Relaxed crystal structures

MgTa2O6 (Pbcn), relaxed in r2SCAN:
{"group": "Pbcn", "cell": {"a": 14.19, "b": 5.713, "c": 5.038}, "sites": [["Mg", "4c", 0, 0.1608, 0.25], ["Ta", "8d", 0.1598, 0.3215, 0.7424], ["O", "8d", 0.0793, 0.1155, 0.5903], ["O", "8d", 0.0962, 0.3952, 0.0712], ["O", "8d", 0.2442, 0.3745, 0.4176]]}

SrNb2O6 (Pbcn), relaxed in r2SCAN:
{"group": "Pbcn", "cell": {"a": 15.436, "b": 5.925, "c": 5.296}, "sites": [["Sr", "4c", 0, 0.2336, 0.25], ["Nb", "8d", 0.1683, 0.3166, 0.6969], ["O", "8d", 0.0933, 0.1033, 0.6089], ["O", "8d", 0.1042, 0.4421, 0.9774], ["O", "8d", 0.2438, 0.3521, 0.3761]]}
